Relaxed point defects in In2Se5 (C2)

Each is one defect in a periodic cell, named by the atoms that it adds and removes. Nearby atoms may have rearranged, and its site needn't be the most stable one. Unless it was free, the lattice is the bulk crystal's, which may come from another functional.

Se in place of one In atom (In15Se41, charge -1), loosely relaxed in r2SCAN+rVV10:
56
Lattice="5.1959 -8.0966 -7.7003 -5.1959 -8.0966 7.7003 -12.7302 0 0.1184" pbc="T T T"
Se 3.338 -8.261 -6.821
Se 0.848 -10.265 -4.838
Se 0.912 -5.917 -4.807
In -1.84 -10.022 -4.561
Se -5.121 -8.213 -4.641
In -1.753 -6.078 -4.586
Se -8.813 -8.176 -4.314
In 1.081 -8.094 -3.325
In -5.718 -6.245 -3.107
In 0.587 -12.122 -3.034
In -5.809 -10.06 -3.035
In 0.617 -3.997 -3.016
Se -2.097 -12.134 -2.933
Se -1.708 -8.057 -2.887
Se -2.066 -4.03 -2.943
Se -8.379 -6.024 -2.837
Se -8.459 -10.369 -2.737
Se -4.639 -14.337 -0.672
Se -10.985 -12.36 -0.668
Se -4.69 -10.281 -0.733
Se -10.884 -8.225 -0.739
Se -4.681 -6.219 -0.749
Se -4.663 -2.221 -0.659
Se -10.989 -4.118 -0.633
Se -0.039 -13.746 0.009
Se -12.611 -9.682 0.018
Se -6.379 -7.719 0.037
Se -6.372 -15.838 0.088
Se -6.382 -11.781 0.072
Se -12.657 -5.711 0.076
Se -6.425 -3.712 0.069
Se -12.807 -1.551 0.243
Se -1.723 -12.193 0.734
Se -1.652 -8.237 0.665
Se -1.726 -4.317 0.745
Se -8.097 -14.338 0.848
Se -8.132 -10.303 0.82
Se -8.143 -6.247 0.812
Se -8.124 -2.193 0.854
Se -4.304 -10.06 3.025
Se -4.328 -6.099 3.016
In -13.333 -12.155 3.125
Se -10.657 -12.179 3.057
In -6.99 -10.086 3.072
In -13.323 -8.133 3.089
Se -10.638 -8.149 3.091
In -7.011 -6.032 3.071
In -13.351 -4.109 3.136
Se -10.672 -4.11 3.072
In -4.614 -8.057 4.743
In -10.948 -10.17 4.758
Se -13.639 -10.137 4.799
Se -7.298 -8.082 4.759
Se -13.642 -6.174 4.802
In -10.954 -6.093 4.757
Se -16.265 -8.199 7.162

Se in place of one In atom (In15Se41, charge -2, atomic moments summing to 0.7 μB), loosely relaxed in r2SCAN+rVV10:
56
Lattice="5.1959 -8.0966 -7.7003 -5.1959 -8.0966 7.7003 -12.7302 0 0.1184" pbc="T T T"
Se 3.296 -8.312 -7.132
Se 0.846 -10.263 -4.895
Se 0.871 -5.783 -4.838
Se -8.897 -8.011 -4.715
Se -5.106 -8.268 -4.565
In -1.835 -9.957 -4.542
In -1.765 -6.041 -4.548
In 1.329 -8.037 -3.517
In 0.61 -12.046 -3.022
In -5.911 -10.08 -2.965
In -5.76 -6.313 -3.03
In 0.587 -3.95 -2.97
Se -2.074 -12.07 -2.9
Se -1.587 -8.014 -2.889
Se -2.092 -3.984 -2.912
Se -8.495 -10.399 -2.654
Se -8.355 -6.047 -2.631
Se -10.855 -8.156 -0.839
Se -4.681 -14.332 -0.677
Se -10.918 -12.367 -0.692
Se -4.714 -10.303 -0.688
Se -4.653 -6.243 -0.692
Se -4.692 -2.211 -0.669
Se -10.965 -4.143 -0.619
Se -12.536 -9.641 -0.072
Se 0.015 -13.752 -0.024
Se -0.072 -1.645 -0.006
Se -6.397 -15.833 0.122
Se -6.359 -7.719 0.116
Se -12.655 -5.71 0.1
Se -6.425 -3.725 0.087
Se -6.389 -11.794 0.152
Se -1.622 -8.267 0.612
Se -1.639 -12.223 0.772
Se -8.153 -10.308 0.841
Se -8.131 -6.225 0.842
Se -1.709 -4.311 0.783
Se -8.132 -14.356 0.896
Se -8.124 -2.214 0.88
Se -4.321 -10.029 3.045
Se -4.331 -6.044 3.029
Se -10.68 -12.271 3.09
In -7.006 -10.054 3.083
In -13.327 -8.197 3.055
Se -10.641 -8.196 3.091
In -7.011 -5.96 3.099
Se -10.712 -4.118 3.112
In -13.38 -12.316 3.244
In -13.41 -4.082 3.224
In -10.983 -10.238 4.743
Se -7.295 -8.033 4.748
In -4.606 -8.008 4.732
In -10.998 -6.13 4.744
Se -13.662 -10.171 4.786
Se -13.673 -6.256 4.78
Se -16.237 -8.259 7.123
